Relaxed surfaces of CaB2O4 (Pbcn)

Miller indices refer to the conventional cell with roughly a = 11.6 Å, b = 4.3 Å, c = 6.1 Å. A slab's termination, or an adsorbate's site, needn't be the most stable one. Unless it was free, the lattice is the bulk crystal's, which may come from another functional.

A (001) slab (16 B, 8 Ca and 32 O atoms), relaxed in r2SCAN+rVV10:
56
Lattice="4.2732 0 0 0 11.6079 0 0 0 26.0885" pbc="T T F"
O 3.113 6.754 7.728
B 2.709 8.011 7.725
B 0.572 9.401 7.725
O 0.976 10.658 7.728
O 1.317 8.225 7.759
O 3.454 9.187 7.759
Ca 0.875 5.901 8.469
Ca 3.012 11.511 8.469
O 3.691 2.39 8.64
O 1.554 3.414 8.64
B 0.788 2.288 8.961
B 2.925 3.516 8.961
O 1.249 1.168 9.488
O 3.385 4.636 9.488
O 0.949 6.81 10.539
O 3.086 10.602 10.539
B 1.383 8.04 10.775
B 3.52 9.372 10.775
O 2.765 8.216 10.922
O 0.628 9.196 10.922
Ca 1.147 0.051 11.516
Ca 3.284 5.753 11.516
O 0.667 2.411 12.239
O 2.804 3.393 12.239
B 3.555 2.231 12.338
B 1.418 3.573 12.338
O 3.123 0.987 12.482
O 0.987 4.817 12.482
O 3.286 6.791 13.607
O 1.15 10.621 13.607
B 2.855 8.035 13.751
O 1.47 8.215 13.849
O 3.606 9.197 13.849
B 0.718 9.377 13.751
Ca 0.99 5.855 14.573
Ca 3.126 11.557 14.573
O 3.645 2.412 15.167
O 1.508 3.392 15.167
B 0.754 2.236 15.313
B 2.89 3.568 15.313
O 1.187 1.006 15.55
O 3.324 4.798 15.55
O 0.888 6.972 16.6
O 3.025 10.44 16.6
B 1.348 8.092 17.127
B 3.485 9.32 17.127
O 2.719 8.194 17.448
O 0.582 9.218 17.448
Ca 1.261 0.097 17.62
Ca 3.398 5.707 17.62
O 0.819 2.421 18.33
O 2.956 3.383 18.33
O 3.297 0.95 18.36
B 3.701 2.207 18.363
B 1.564 3.597 18.363
O 1.16 4.854 18.36

A (001) slab (24 B, 12 Ca and 48 O atoms), relaxed in r2SCAN+rVV10 with the first 40 atoms held:
84
Lattice="4.2732 0 0 0 11.6079 0 0 0 32.1904" pbc="T T F"
O 0.659 2.41 12.134
O 2.796 3.394 12.134
B 3.547 2.234 12.269
B 1.411 3.57 12.269
O 3.113 1.002 12.477
O 0.976 4.802 12.477
O 3.297 6.806 13.612
O 1.16 10.606 13.612
B 2.863 8.038 13.82
B 0.726 9.374 13.82
O 1.478 8.214 13.955
O 3.614 9.198 13.955
Ca 3.114 0 14.57
Ca 0.977 5.804 14.57
O 3.614 2.41 15.185
O 1.478 3.394 15.185
B 0.726 2.234 15.32
B 2.863 3.57 15.32
O 1.16 1.002 15.528
O 3.297 4.802 15.528
O 0.976 6.806 16.663
O 3.113 10.606 16.663
B 1.411 8.038 16.871
B 3.547 9.374 16.871
O 2.796 8.214 17.006
O 0.659 9.198 17.006
Ca 1.16 0 17.621
Ca 3.296 5.804 17.621
O 0.659 2.41 18.236
O 2.796 3.394 18.236
B 3.547 2.234 18.37
B 1.411 3.57 18.37
O 3.113 1.002 18.578
O 0.976 4.802 18.578
O 3.297 6.806 19.714
O 1.16 10.606 19.714
B 2.863 8.038 19.922
B 0.726 9.374 19.922
O 1.478 8.214 20.057
O 3.614 9.198 20.057
O 3.147 6.756 7.715
B 2.741 8.012 7.725
B 0.604 9.4 7.725
O 1.01 10.656 7.715
O 1.349 8.224 7.766
O 3.486 9.187 7.766
Ca 0.906 5.902 8.47
Ca 3.042 11.51 8.47
O 3.709 2.392 8.682
O 1.572 3.412 8.682
B 0.809 2.279 8.984
B 2.946 3.525 8.984
O 1.269 1.143 9.476
O 3.405 4.661 9.476
O 0.975 6.809 10.546
O 3.112 10.603 10.546
B 1.407 8.041 10.782
B 3.543 9.371 10.782
O 2.787 8.217 10.931
O 0.651 9.195 10.931
Ca 1.157 0.034 11.513
Ca 3.293 5.77 11.513
Ca 0.98 5.838 20.677
Ca 3.117 11.574 20.677
O 3.622 2.413 21.26
O 1.486 3.391 21.26
B 0.73 2.237 21.408
B 2.867 3.567 21.408
O 1.161 1.005 21.645
O 3.298 4.799 21.645
O 0.868 6.947 22.715
O 3.005 10.465 22.715
B 1.327 8.083 23.206
B 3.464 9.329 23.206
O 2.701 8.196 23.509
O 0.564 9.216 23.509
Ca 1.231 0.098 23.72
Ca 3.368 5.706 23.72
O 0.787 2.42 24.425
O 2.924 3.384 24.425
O 3.263 0.952 24.475
B 3.669 2.208 24.466
B 1.533 3.596 24.466
O 1.127 4.852 24.475
